Relaxed crystal structures

BAsO3Se (C2/m), relaxed in r2SCAN+rVV10:
{"group": "C2/m", "cell": {"a": 6.56, "b": 5.034, "c": 11.816, "beta": 102.37}, "sites": [["B", "4i", 0.1573, 0, 0.3473], ["As", "4i", 0.4493, 0, 0.719], ["O", "4i", 0.2739, 0, 0.262], ["O", "8j", 0.0875, 0.2347, 0.3838], ["Se", "4i", 0.1506, 0, 0.9679]]}

BAsO3Se (P31), relaxed in r2SCAN+rVV10:
{"group": "P3_1", "cell": {"a": 8.802, "c": 4.68}, "sites": [["B", "3a", 0.4365, 0.6201, 0], ["As", "3a", 0.531, 0.4062, 0.7067], ["O", "3a", 0.4697, 0.7454, 0.1999], ["O", "3a", 0.5045, 0.2664, 1.0024], ["O", "3a", 0.5651, 0.5819, 0.9456], ["Se", "3a", 0.0149, 0.1203, 0.1305]]}

BAsO3Se (P1), relaxed in r2SCAN+rVV10:
{"group": "P1", "cell": {"a": 7.702, "b": 4.478, "c": 33.368, "alpha": 83.12, "beta": 89.35, "gamma": 89.72}, "sites": [["B", "1a", 0.1667, 0.347, 0], ["B", "1a", 0.8342, 0.3435, 0.0019], ["B", "1a", 0.3336, 0.8459, 0.0005], ["B", "1a", 0.6675, 0.843, 0.0024], ["O", "1a", 0.0007, 0.2407, -0.0014], ["O", "1a", 0.1968, 0.6501, 0], ["O", "1a", 0.8042, 0.6447, 0.0038], ["O", "1a", 0.5008, 0.7404, 0], ["O", "1a", 0.3042, 0.1489, 0.0011], ["O", "1a", 0.6972, 0.1453, 0.0036], ["B", "1a", 0.1605, 0.6232, 0.0877], ["B", "1a", 0.8282, 0.6214, 0.0883], ["B", "1a", 0.3285, 0.1227, 0.0875], ["B", "1a", 0.6607, 0.122, 0.0883], ["O", "1a", -0.006, 0.7296, 0.0882], ["O", "1a", 0.1902, 0.3192, 0.0872], ["O", "1a", 0.7987, 0.3168, 0.0886], ["O", "1a", 0.4942, 0.2297, 0.088], ["O", "1a", 0.2985, 0.8186, 0.0876], ["O", "1a", 0.69, 0.8176, 0.0881], ["B", "1a", 0.155, 0.1889, 0.175], ["B", "1a", 0.8208, 0.1915, 0.1746], ["B", "1a", 0.3232, 0.6875, 0.1748], ["B", "1a", 0.6557, 0.6933, 0.175], ["O", "1a", -0.012, 0.0814, 0.178], ["O", "1a", 0.1866, 0.4931, 0.1724], ["O", "1a", 0.7933, 0.4959, 0.1741], ["O", "1a", 0.49, 0.5817, 0.1771], ["O", "1a", 0.2916, -0.0096, 0.1751], ["O", "1a", 0.6847, -0.0012, 0.1719], ["As", "1a", 0.0591, 1.067, 0.3226], ["As", "1a", 0.9812, 0.6169, 0.2563], ["As", "1a", 0.3849, 0.1847, 0.2695], ["As", "1a", 0.6296, 0.6531, 0.2995], ["O", "1a", 0.2765, 0.1913, 0.3181], ["O", "1a", 0.7612, 0.737, 0.2544], ["O", "1a", 0.9549, 0.4194, 0.3069], ["O", "1a", 0.0679, 0.9511, 0.2723], ["O", "1a", 0.4363, 0.7918, 0.274], ["O", "1a", 0.5876, 0.2733, 0.2912], ["As", "1a", 0.7654, 0.4454, 0.4568], ["As", "1a", 0.6816, -0.0026, 0.3907], ["As", "1a", 0.1115, 0.3947, 0.4126], ["As", "1a", 0.3557, 0.8636, 0.4431], ["O", "1a", -0.0202, 0.3045, 0.4574], ["O", "1a", 0.4683, 0.8537, 0.3952], ["O", "1a", 0.6651, 0.1246, 0.4401], ["O", "1a", 0.7937, 0.6539, 0.407], ["O", "1a", 0.1553, 0.7738, 0.4209], ["O", "1a", 0.3044, 0.2557, 0.438], ["As", "1a", 0.5063, 0.8035, 0.6006], ["As", "1a", 0.4226, 0.3536, 0.5338], ["As", "1a", 0.825, -0.0667, 0.5454], ["As", "1a", 0.07, 0.402, 0.5754], ["O", "1a", 0.7227, -0.0642, 0.595], ["O", "1a", 0.2085, 0.4944, 0.532], ["O", "1a", 0.3948, 0.1463, 0.5838], ["O", "1a", 0.5189, 0.6746, 0.5512], ["O", "1a", 0.8796, 0.5434, 0.5489], ["O", "1a", 0.0298, 0.0254, 0.5649], ["Se", "1a", 0.0741, -0.1134, 0.6618], ["Se", "1a", 0.2667, 0.1973, 0.6907], ["Se", "1a", 0.0536, 0.5085, 0.7166], ["Se", "1a", 0.7143, -0.0186, 0.7255], ["Se", "1a", 0.6697, 0.2657, 0.7791], ["Se", "1a", 0.4922, 0.6327, 0.7449], ["Se", "1a", 0.1643, 0.0301, 0.8006], ["Se", "1a", 0.207, 0.3144, 0.854], ["Se", "1a", -0.0145, 0.6661, 0.8355], ["Se", "1a", 0.7523, 0.1003, 0.8906], ["Se", "1a", 0.5587, 0.419, 0.9189], ["Se", "1a", 0.5436, 0.7931, 0.8636]]}

BAsO3Se (P-1), relaxed in r2SCAN+rVV10:
{"group": "P-1", "cell": {"a": 5.232, "b": 4.404, "c": 46.601, "alpha": 86.55, "beta": 86.58, "gamma": 91.05}, "sites": [["B", "2i", 0.2038, 0.8716, 0.0941], ["B", "2i", 0.2146, 0.3887, 0.0668], ["B", "2i", 0.2428, 0.4238, 0.0129], ["B", "2i", 0.2573, 0.9419, 0.9853], ["B", "2i", 0.2842, 0.9756, 0.9313], ["B", "2i", 0.3026, 0.4945, 0.9036], ["O", "2i", 0.1969, -0.0196, 0.1206], ["O", "2i", 0.2035, 0.5627, 0.0904], ["O", "2i", 0.2126, 0.0754, 0.0705], ["O", "2i", 0.2295, 0.5252, 0.0399], ["O", "2i", 0.2451, 0.1165, 0.0088], ["O", "2i", 0.2546, 0.6288, 0.9894], ["O", "2i", 0.2718, 0.0765, 0.9583], ["O", "2i", 0.2842, 0.668, 0.9273], ["O", "2i", 0.2979, 0.1806, 0.9077], ["O", "2i", 0.3189, 0.6311, 0.8768], ["As", "2i", 0.1657, 0.8812, 0.1577], ["As", "2i", 0.5928, 0.3854, 0.1602], ["O", "2i", 0.4867, -0.0029, 0.1658], ["O", "2i", 0.2626, 0.4941, 0.1585], ["As", "2i", 0.4628, 0.8291, 0.236], ["As", "2i", 0.0528, 0.3264, 0.2226], ["O", "2i", 0.1531, 0.717, 0.2239], ["O", "2i", 0.3689, 0.2183, 0.2321], ["O", "2i", 0.3667, 0.7593, 0.2734], ["O", "2i", 0.8705, 0.2675, 0.2559], ["As", "2i", 0.9344, 0.2916, 0.2931], ["As", "2i", 0.5131, 0.7719, 0.3069], ["O", "2i", 0.6146, 0.1634, 0.3062], ["O", "2i", 0.8383, 0.6756, 0.2971], ["Se", "2i", 0.1961, 0.1757, 0.3649], ["Se", "2i", 0.5255, 0.4802, 0.3827], ["Se", "2i", 0.8435, 0.1355, 0.4002], ["Se", "2i", 0.1475, 0.6121, 0.4404], ["Se", "2i", 0.4721, -0.0637, 0.4581], ["Se", "2i", 0.7935, 0.6099, 0.4757]]}

BAsO3Se (P21), relaxed in r2SCAN+rVV10:
{"group": "P2_1", "cell": {"a": 5.295, "b": 4.388, "c": 46.048, "beta": 90.13}, "sites": [["B", "2a", 0.0002, 0.4043, 0.0139], ["B", "2a", 0.0009, 0.3996, 0.0682], ["B", "2a", 1.005, 0.899, 0.0958], ["B", "2a", 0.5003, 0.7962, 0.014], ["B", "2a", 0.502, 0.7967, 0.0685], ["B", "2a", 0.5003, 0.2981, 0.0963], ["O", "2a", 0.0002, 0.0958, 0.0097], ["O", "2a", 1.0009, 0.5241, 0.0411], ["O", "2a", 0, 0.0905, 0.0721], ["O", "2a", 1.0037, 0.5894, 0.092], ["O", "2a", 1.0103, 0.0187, 0.1229], ["O", "2a", 0.5002, 0.4849, 0.0099], ["O", "2a", 0.5008, -0.0844, 0.0412], ["O", "2a", 0.5039, 0.485, 0.0723], ["O", "2a", 0.5006, -0.0145, 0.0924], ["O", "2a", 0.5034, 0.4221, 0.1232], ["As", "2a", 1.0174, 0.9131, 0.1598], ["As", "2a", 0.4436, 0.407, 0.1608], ["O", "2a", 0.3426, 0.0239, 0.1662], ["O", "2a", 0.1157, 0.5241, 0.1597], ["As", "2a", 0.3628, 0.9072, 0.2383], ["As", "2a", 0.9494, 0.4041, 0.2247], ["O", "2a", 0.0487, 0.7949, 0.2265], ["O", "2a", 0.2683, 0.297, 0.2341], ["O", "2a", 0.2913, 0.8685, 0.2761], ["O", "2a", 0.7869, 0.3636, 0.2582], ["As", "2a", 0.866, 0.4075, 0.2958], ["As", "2a", 0.4568, 0.9047, 0.3096], ["O", "2a", 0.5554, 0.2959, 0.3084], ["O", "2a", 0.7733, 0.7976, 0.2997], ["Se", "2a", 0.1862, 0.3557, 0.3684], ["Se", "2a", 0.5215, 0.6688, 0.386], ["Se", "2a", 0.8536, 0.3353, 0.4036], ["Se", "2a", 0.1772, 0.8344, 0.4443], ["Se", "2a", 0.5081, 0.1658, 0.4617], ["Se", "2a", 0.8385, 0.8367, 0.4795]]}

BAsO3Se (P21), relaxed in r2SCAN+rVV10:
{"group": "P2_1", "cell": {"a": 6.82, "b": 5.029, "c": 34.908, "beta": 86.69}, "sites": [["B", "2a", 0.5189, 0, 0.0493], ["B", "2a", 0.0188, 0.4952, 0.0493], ["As", "2a", 0.1027, -0.0054, 0.0718], ["As", "2a", 0.6022, 0.4989, 0.0717], ["O", "2a", 0.3619, 0.0027, 0.0763], ["O", "2a", 0.8614, 0.5007, 0.0763], ["O", "2a", 0.6076, 0.2338, 0.0377], ["O", "2a", 0.606, 0.765, 0.0378], ["O", "2a", 0.1114, 0.7272, 0.0381], ["O", "2a", 0.1025, 0.2585, 0.0376], ["B", "2a", 0.0879, -0.1169, 0.1846], ["B", "2a", 0.588, 0.3828, 0.1848], ["As", "2a", 0.5043, -0.1174, 0.1624], ["As", "2a", 1.003, 0.3828, 0.162], ["O", "2a", 0.2453, 0.8862, 0.1577], ["O", "2a", 0.7436, 0.3859, 0.1575], ["O", "2a", 0.9949, 0.115, 0.1953], ["O", "2a", 1.002, 0.6466, 0.1963], ["O", "2a", 0.4956, 0.6147, 0.1957], ["O", "2a", 0.5033, 0.1462, 0.1968], ["B", "2a", 0.6282, 0.1183, 0.2702], ["B", "2a", 0.1255, 0.621, 0.2707], ["As", "2a", 0.2117, 0.1214, 0.2928], ["As", "2a", 0.7114, 0.6186, 0.2929], ["O", "2a", 0.4708, 0.1151, 0.297], ["O", "2a", 0.9703, 0.6166, 0.2982], ["O", "2a", 0.7144, 0.3548, 0.2585], ["O", "2a", 0.7211, 0.8862, 0.2595], ["O", "2a", 0.2085, 0.858, 0.2585], ["O", "2a", 0.2183, 0.3898, 0.2596], ["Se", "2a", 0.6671, 0.4356, 0.4116], ["Se", "2a", 0.9121, 0.7712, 0.4066], ["Se", "2a", 0.7858, 0.1069, 0.3681], ["Se", "2a", 0.3415, 0.6516, 0.486], ["Se", "2a", 0.3441, 0.9809, 0.4372], ["Se", "2a", 0.1334, 0.3113, 0.4654]]}

BAsO3 (P-1), relaxed in r2SCAN+rVV10:
{"group": "P-1", "cell": {"a": 4.139, "b": 4.179, "c": 7.812, "alpha": 94.03, "beta": 83.09, "gamma": 104.8}, "sites": [["B", "2i", 0.1373, 0.647, 0.8016], ["As", "2i", 0.4233, 0.7795, 0.2958], ["O", "2i", 0.192, 0.501, 0.1425], ["O", "2i", 0.2696, 0.9697, 0.8524], ["O", "2i", 0.3147, 0.4887, 0.6753]]}

BAsO3Se (R3), relaxed in r2SCAN+rVV10:
{"group": "R3", "cell": {"a": 4.623, "c": 17.285}, "sites": [["B", "3a", 0, 0, 0], ["As", "3a", 0, 0, 0.3801], ["O", "9b", 0.0234, 0.3857, 0.6657], ["Se", "3a", 0, 0, 0.5045]]}

BAsO3Se (P21), relaxed in r2SCAN+rVV10:
{"group": "P2_1", "cell": {"a": 9.554, "b": 4.407, "c": 10.025, "beta": 109.23}, "sites": [["B", "2a", 0.0141, 0, 0.4431], ["B", "2a", 0.1589, 0.0835, 0.9941], ["As", "2a", 0.08, 0.8288, 0.2109], ["As", "2a", 0.3891, 0.8531, 0.9143], ["O", "2a", 0.0083, 0.6898, 0.4582], ["O", "2a", 0.0429, 0.1062, 0.3276], ["O", "2a", 0.0791, 0.1198, 0.0855], ["O", "2a", 0.112, 0.2298, 0.8665], ["O", "2a", 0.284, 0.908, 0.0334], ["O", "2a", 0.435, 0.4671, 0.9619], ["Se", "2a", 0.3655, 0.5764, 0.5363], ["Se", "2a", 0.4037, 0.2418, 0.3525]]}

BAsO3Se (P21), relaxed in r2SCAN:
{"group": "P2_1", "cell": {"a": 9.727, "b": 4.465, "c": 10.102, "beta": 107.77}, "sites": [["B", "2a", 0.013, 0, 0.4429], ["B", "2a", 0.1582, 0.0977, 0.9941], ["As", "2a", 0.0756, 0.8335, 0.2075], ["As", "2a", 0.3935, 0.8975, 0.9168], ["O", "2a", 0.0085, 0.6937, 0.4604], ["O", "2a", 0.0394, 0.1016, 0.326], ["O", "2a", 0.0771, 0.1223, 0.0845], ["O", "2a", 0.1112, 0.2381, 0.8677], ["O", "2a", 0.285, 0.9408, 0.033], ["O", "2a", 0.4393, 0.5159, 0.9601], ["Se", "2a", 0.3688, 0.5864, 0.5378], ["Se", "2a", 0.4066, 0.2481, 0.3569]]}
